Relaxed structures: R3m InSe(0001) on P21/m Zn3Mo2O9(001)

4 cells of InSe(0001) on 1 of Zn3Mo2O9(001), with [10-10] along [010]; the film is strained by +1.8% and −4.0% in the plane and +0.8% along its normal. The learned potential PET-MAD placed the film on the substrate, for up to three pairs of terminations. DFT then relaxed up to 6 Å on each side of the interface, with the rest of the substrate held and the rest of the film rigid, and the same atoms of each slab alone.

The interface (24 In, 12 Mo, 54 O, 24 Se and 18 Zn atoms), relaxed in r2SCAN+rVV10:
132
Lattice="7.0909 0 0 0 7.7214 0 0 0 60.48" pbc="T T F"
O 5.316 3.381 7.372
O 1.771 4.559 7.448
Zn 3.543 3.959 7.529
Zn 7.089 3.959 7.53
O 5.312 0.161 8.498
Zn 5.316 2.074 8.803
O 0.332 2.291 8.802
O 3.212 2.291 8.803
O 3.875 5.458 9.014
O 6.758 5.463 9.009
Zn 1.77 5.648 9.051
O 1.772 7.57 9.206
Mo 5.315 6.405 9.442
Mo 1.772 1.564 9.544
O 5.317 2.199 10.769
O 1.774 5.049 10.931
O 5.317 6.798 11.152
O 1.771 1.802 11.278
Mo 5.318 2.426 12.504
Mo 1.773 5.428 12.641
O 5.318 4.16 12.798
Zn 5.318 6.088 12.971
O 0.34 6.386 13.081
O 3.205 6.386 13.081
O 3.886 1.674 13.246
O 6.75 1.674 13.246
Zn 1.773 1.994 13.206
O 1.773 3.917 13.549
Zn 0 0.067 14.728
Zn 3.545 0.067 14.728
O 5.318 7.024 14.681
O 1.773 0.83 14.774
O 5.318 3.938 15.906
Zn 5.318 5.861 16.249
O 0.341 6.18 16.209
O 3.205 6.18 16.209
O 3.886 1.468 16.374
O 6.751 1.468 16.374
Zn 1.773 1.767 16.484
O 1.773 3.695 16.657
Mo 5.318 2.427 16.814
Mo 1.773 5.428 16.951
O 5.318 5.999 18.185
O 1.773 1.165 18.341
O 5.318 2.796 18.533
O 1.773 5.683 18.689
Mo 5.318 6.253 19.923
Mo 1.773 1.534 20.059
O 5.318 0.266 20.216
Zn 5.318 2.194 20.39
O 0.34 2.492 20.5
O 3.205 2.492 20.5
Zn 1.773 5.821 20.625
O 3.886 5.502 20.665
O 6.75 5.502 20.665
O 1.773 0.023 20.968
O 5.318 3.13 22.1
Zn 0 3.894 22.146
Zn 3.545 3.894 22.146
O 1.773 4.658 22.192
O 5.318 0.044 23.324
O 0.338 2.294 23.618
O 3.208 2.297 23.621
Zn 5.319 1.974 23.682
O 3.891 5.292 23.809
O 6.747 5.293 23.809
Zn 1.774 5.58 23.908
O 1.776 7.514 23.872
Mo 5.319 6.26 24.232
Mo 1.773 1.49 24.291
O 5.319 2.039 25.631
O 1.774 5.247 25.823
O 5.32 6.669 25.942
O 1.771 1.601 26.039
Mo 5.318 2.299 27.368
O 5.322 4.046 27.622
Mo 1.775 5.405 27.567
Zn 5.323 5.979 27.745
Zn 1.77 1.858 27.945
O 3.832 1.618 28.083
O 6.801 1.614 28.084
O 0.256 6.219 28.064
O 3.299 6.21 28.063
O 1.768 3.771 28.22
Se 1.788 1.382 30.716
Se 5.341 7.16 30.673
Se 5.345 3.333 30.777
Se 1.808 5.272 30.888
In 4.116 1.37 31.987
In 0.559 3.3 32.047
In 0.515 7.207 32.035
In 4.152 5.274 32.071
In 4.114 1.383 34.798
In 0.57 3.312 34.822
In 4.122 5.255 34.833
In 0.562 7.193 34.819
Se 1.8 1.391 36.108
Se 5.345 3.321 36.108
Se 1.8 5.252 36.108
Se 5.345 7.182 36.108
Se 6.535 1.394 39.233
Se 2.99 3.325 39.233
Se 6.535 5.255 39.233
Se 2.99 7.185 39.233
In 1.758 1.394 40.525
In 5.303 3.324 40.525
In 1.758 5.254 40.525
In 5.303 7.185 40.525
In 1.751 1.39 43.314
In 5.296 3.321 43.314
In 1.751 5.251 43.314
In 5.296 7.181 43.314
Se 6.527 1.391 44.607
Se 2.981 3.321 44.607
Se 6.527 5.252 44.607
Se 2.981 7.182 44.607
Se 4.171 1.394 47.732
Se 0.626 3.325 47.732
Se 4.171 5.255 47.732
Se 0.626 7.185 47.732
In 6.485 1.394 49.024
In 2.94 3.324 49.024
In 6.485 5.254 49.024
In 2.94 7.185 49.024
In 6.5 1.391 51.816
In 2.954 3.322 51.816
In 6.5 5.252 51.816
In 2.954 7.183 51.816
Se 4.186 1.39 53.109
Se 0.641 3.32 53.109
Se 4.186 5.251 53.109
Se 0.641 7.181 53.109

The strained slab of R3m InSe(0001) alone (24 In and 24 Se atoms), relaxed in r2SCAN+rVV10:
48
Lattice="7.0909 0 0 0 7.7214 0 0 0 35.84" pbc="T T F"
Se 1.805 1.388 6.734
Se 5.351 3.32 6.732
Se 1.805 5.25 6.734
Se 5.35 7.18 6.734
In 4.12 1.39 8.029
In 0.574 3.321 8.028
In 4.118 5.249 8.028
In 0.573 7.18 8.028
In 4.11 1.393 10.817
In 0.564 3.323 10.818
In 4.11 5.253 10.817
In 0.565 7.183 10.817
Se 1.796 1.393 12.106
Se 5.342 3.324 12.106
Se 1.796 5.254 12.106
Se 5.342 7.184 12.106
Se 6.532 1.397 15.231
Se 2.986 3.327 15.231
Se 6.532 5.258 15.231
Se 2.986 7.188 15.231
In 1.755 1.396 16.523
In 5.3 3.327 16.523
In 1.755 5.257 16.523
In 5.3 7.187 16.523
In 1.748 1.393 19.312
In 5.293 3.323 19.312
In 1.748 5.253 19.312
In 5.293 7.184 19.312
Se 6.524 1.393 20.605
Se 2.978 3.324 20.605
Se 6.524 5.254 20.605
Se 2.978 7.184 20.605
Se 4.168 1.397 23.73
Se 0.623 3.327 23.73
Se 4.168 5.258 23.73
Se 0.623 7.188 23.73
In 6.482 1.396 25.022
In 2.937 3.327 25.022
In 6.482 5.257 25.022
In 2.937 7.187 25.022
In 6.496 1.394 27.815
In 2.951 3.324 27.815
In 6.496 5.255 27.815
In 2.951 7.185 27.815
Se 4.183 1.393 29.108
Se 0.637 3.323 29.108
Se 4.183 5.253 29.108
Se 0.637 7.184 29.108

The interface (24 In, 12 Mo, 54 O, 24 Se and 18 Zn atoms), relaxed in r2SCAN+rVV10:
132
Lattice="7.0909 0 0 0 7.7214 0 0 0 60.48" pbc="T T F"
O 5.319 0.203 7.374
O 0.253 2.396 7.726
O 3.292 2.394 7.719
O 3.792 5.528 7.725
O 6.844 5.529 7.728
Zn 5.316 2.044 7.905
O 1.771 7.71 7.954
Zn 1.771 5.798 8.066
Mo 5.317 6.35 8.169
Mo 1.773 1.704 8.361
O 5.31 2.271 9.797
O 1.778 5.024 9.824
O 5.315 6.626 9.909
O 1.776 1.819 10.12
Mo 5.319 2.496 11.526
Mo 1.774 5.426 11.536
O 5.325 4.222 11.825
Zn 5.318 6.159 11.804
O 0.344 6.393 11.949
O 3.205 6.393 11.951
Zn 1.773 1.985 12.069
O 3.878 1.727 12.222
O 6.761 1.722 12.213
O 1.773 3.917 12.436
Zn 0 0.067 13.615
Zn 3.545 0.067 13.615
O 5.318 7.024 13.568
O 1.773 0.83 13.661
O 5.318 3.938 14.793
Zn 5.318 5.861 15.136
O 0.341 6.18 15.096
O 3.205 6.18 15.096
O 3.886 1.468 15.261
O 6.751 1.468 15.261
Zn 1.773 1.767 15.371
O 1.773 3.695 15.544
Mo 5.318 2.427 15.702
Mo 1.773 5.428 15.838
O 5.318 5.999 17.072
O 1.773 1.165 17.228
O 5.318 2.796 17.42
O 1.773 5.683 17.576
Mo 5.318 6.253 18.81
Mo 1.773 1.534 18.946
O 5.318 0.266 19.103
Zn 5.318 2.194 19.277
O 0.34 2.492 19.387
O 3.205 2.492 19.387
Zn 1.773 5.821 19.512
O 3.886 5.502 19.552
O 6.75 5.502 19.552
O 1.773 0.023 19.855
O 5.318 3.13 20.987
Zn 0 3.894 21.033
Zn 3.545 3.894 21.033
O 1.773 4.658 21.079
O 5.318 0.044 22.211
O 0.341 2.286 22.515
O 3.205 2.286 22.515
Zn 5.318 1.967 22.554
O 3.886 5.296 22.68
O 6.751 5.296 22.68
Zn 1.773 5.594 22.789
O 1.773 7.522 22.963
Mo 5.318 6.254 23.12
Mo 1.773 1.534 23.257
O 5.313 2.16 24.479
O 1.763 4.887 24.621
O 5.321 6.633 24.831
O 1.775 1.791 24.99
Mo 5.315 2.398 26.213
Mo 1.769 5.283 26.331
O 5.311 4.114 26.564
Zn 5.324 6.037 26.703
O 3.204 6.243 26.743
O 0.343 6.248 26.76
O 6.755 1.662 26.943
Zn 1.78 1.902 26.95
O 3.887 1.649 26.953
O 1.771 3.815 27.298
Zn 7.076 0.034 28.24
Zn 3.537 7.703 28.236
O 5.316 7.083 28.314
O 1.772 0.623 28.387
Se 3.165 2.85 30.682
Se 6.708 4.787 30.678
Se 6.693 0.968 30.844
Se 3.156 6.664 30.826
In 1.964 0.945 32.023
In 5.424 2.933 32.046
In 1.881 4.708 32.038
In 5.503 6.683 32.033
In 1.936 0.927 34.81
In 5.475 2.86 34.826
In 1.929 4.777 34.822
In 5.48 6.709 34.815
Se 6.708 0.923 36.108
Se 3.162 2.853 36.108
Se 6.708 4.784 36.108
Se 3.162 6.714 36.108
Se 4.352 0.927 39.232
Se 0.807 2.857 39.232
Se 4.352 4.787 39.232
Se 0.807 6.718 39.232
In 6.666 0.926 40.524
In 3.121 2.856 40.524
In 6.666 4.787 40.524
In 3.121 6.717 40.524
In 6.659 0.922 43.313
In 3.114 2.853 43.313
In 6.659 4.783 43.313
In 3.114 6.714 43.313
Se 4.344 0.923 44.606
Se 0.799 2.853 44.606
Se 4.344 4.784 44.606
Se 0.799 6.714 44.606
Se 1.989 0.927 47.731
Se 5.534 2.857 47.731
Se 1.989 4.787 47.731
Se 5.534 6.718 47.731
In 4.303 0.926 49.023
In 0.757 2.856 49.023
In 4.303 4.787 49.023
In 0.757 6.717 49.023
In 4.317 0.924 51.816
In 0.771 2.854 51.816
In 4.317 4.784 51.816
In 0.771 6.715 51.816
Se 2.003 0.922 53.109
Se 5.549 2.853 53.109
Se 2.003 4.783 53.109
Se 5.549 6.713 53.109

The interface (24 In, 12 Mo, 54 O, 24 Se and 18 Zn atoms), relaxed in r2SCAN+rVV10:
132
Lattice="7.0909 0 0 0 7.7214 0 0 0 60.48" pbc="T T F"
O 1.774 5.267 6.636
O 5.31 1.805 6.698
O 5.32 4.227 8.14
Mo 5.317 2.444 8.255
Mo 1.773 5.644 8.274
O 0.24 6.542 8.681
O 3.308 6.542 8.681
Zn 5.317 5.953 8.851
O 3.802 1.856 9.078
O 6.835 1.854 9.072
O 1.773 4.128 9.212
Zn 1.772 2.271 9.316
Zn 3.556 0.105 10.383
Zn 7.076 0.112 10.381
O 5.318 7.033 10.446
O 1.774 0.823 10.575
O 5.316 3.938 11.644
O 3.201 6.163 11.949
Zn 5.317 5.869 12.01
O 0.345 6.164 11.951
O 3.889 1.473 12.136
O 6.748 1.477 12.131
Zn 1.773 1.754 12.276
O 1.773 3.695 12.409
Mo 5.318 2.427 12.566
Mo 1.773 5.428 12.702
O 5.318 5.999 13.936
O 1.773 1.165 14.092
O 5.318 2.796 14.284
O 1.773 5.683 14.44
Mo 5.318 6.253 15.674
Mo 1.773 1.534 15.81
O 5.318 0.266 15.967
Zn 5.318 2.194 16.141
O 0.34 2.492 16.251
O 3.205 2.492 16.251
O 3.886 5.502 16.416
O 6.75 5.502 16.416
Zn 1.773 5.821 16.376
O 1.773 0.023 16.719
O 5.318 3.13 17.851
Zn 0 3.894 17.897
Zn 3.545 3.894 17.897
O 1.773 4.658 17.944
O 5.318 0.044 19.076
Zn 5.318 1.967 19.418
O 0.341 2.286 19.379
O 3.205 2.286 19.379
O 3.886 5.296 19.544
O 6.751 5.296 19.544
Zn 1.773 5.594 19.653
O 1.773 7.522 19.827
Mo 5.318 6.254 19.984
Mo 1.773 1.534 20.121
O 5.318 2.105 21.355
O 1.773 4.992 21.511
O 5.318 6.623 21.702
O 1.773 1.789 21.859
Mo 5.318 2.359 23.092
Mo 1.773 5.361 23.229
O 5.322 4.098 23.395
Zn 5.317 6.038 23.509
O 0.348 6.33 23.65
O 3.197 6.321 23.662
O 3.89 1.621 23.844
O 6.745 1.613 23.845
Zn 1.774 1.922 23.788
O 1.769 3.856 24.163
O 5.309 6.963 25.215
O 1.779 0.75 25.358
Zn 0.015 7.667 25.383
Zn 3.529 7.668 25.412
Zn 5.3 5.476 26.424
O 5.316 3.61 26.478
O 0.262 5.872 26.617
O 3.273 5.901 26.713
Zn 1.781 1.779 26.991
O 6.848 1.207 27.109
O 3.796 1.226 27.156
Mo 5.336 2.143 27.49
Mo 1.742 5.303 27.497
O 1.751 3.525 27.659
O 1.654 5.981 29.039
O 5.389 2.629 29.102
Se 6.963 0.589 31.438
Se 3.374 2.531 31.464
Se 6.955 4.468 31.452
Se 3.452 6.401 31.493
In 5.719 2.526 32.713
In 2.172 4.474 32.748
In 2.172 0.598 32.758
In 5.754 6.394 32.772
In 2.181 0.599 35.536
In 5.729 2.528 35.514
In 2.183 4.461 35.531
In 5.735 6.391 35.542
Se 6.96 0.599 36.821
Se 3.415 2.53 36.821
Se 6.96 4.46 36.821
Se 3.415 6.39 36.821
Se 4.605 0.603 39.946
Se 1.059 2.533 39.946
Se 4.605 4.464 39.946
Se 1.059 6.394 39.946
In 6.918 0.602 41.238
In 3.373 2.533 41.238
In 6.918 4.463 41.238
In 3.373 6.393 41.238
In 6.911 0.599 44.027
In 3.366 2.529 44.027
In 6.911 4.46 44.027
In 3.366 6.39 44.027
Se 4.596 0.599 45.32
Se 1.051 2.53 45.32
Se 4.596 4.46 45.32
Se 1.051 6.39 45.32
Se 2.241 0.603 48.445
Se 5.786 2.533 48.445
Se 2.241 4.464 48.445
Se 5.786 6.394 48.445
In 4.555 0.602 49.737
In 1.009 2.533 49.737
In 4.555 4.463 49.737
In 1.009 6.393 49.737
In 4.569 0.6 52.53
In 1.024 2.53 52.53
In 4.569 4.461 52.53
In 1.024 6.391 52.53
Se 2.256 0.599 53.823
Se 5.801 2.529 53.823
Se 2.256 4.459 53.823
Se 5.801 6.39 53.823
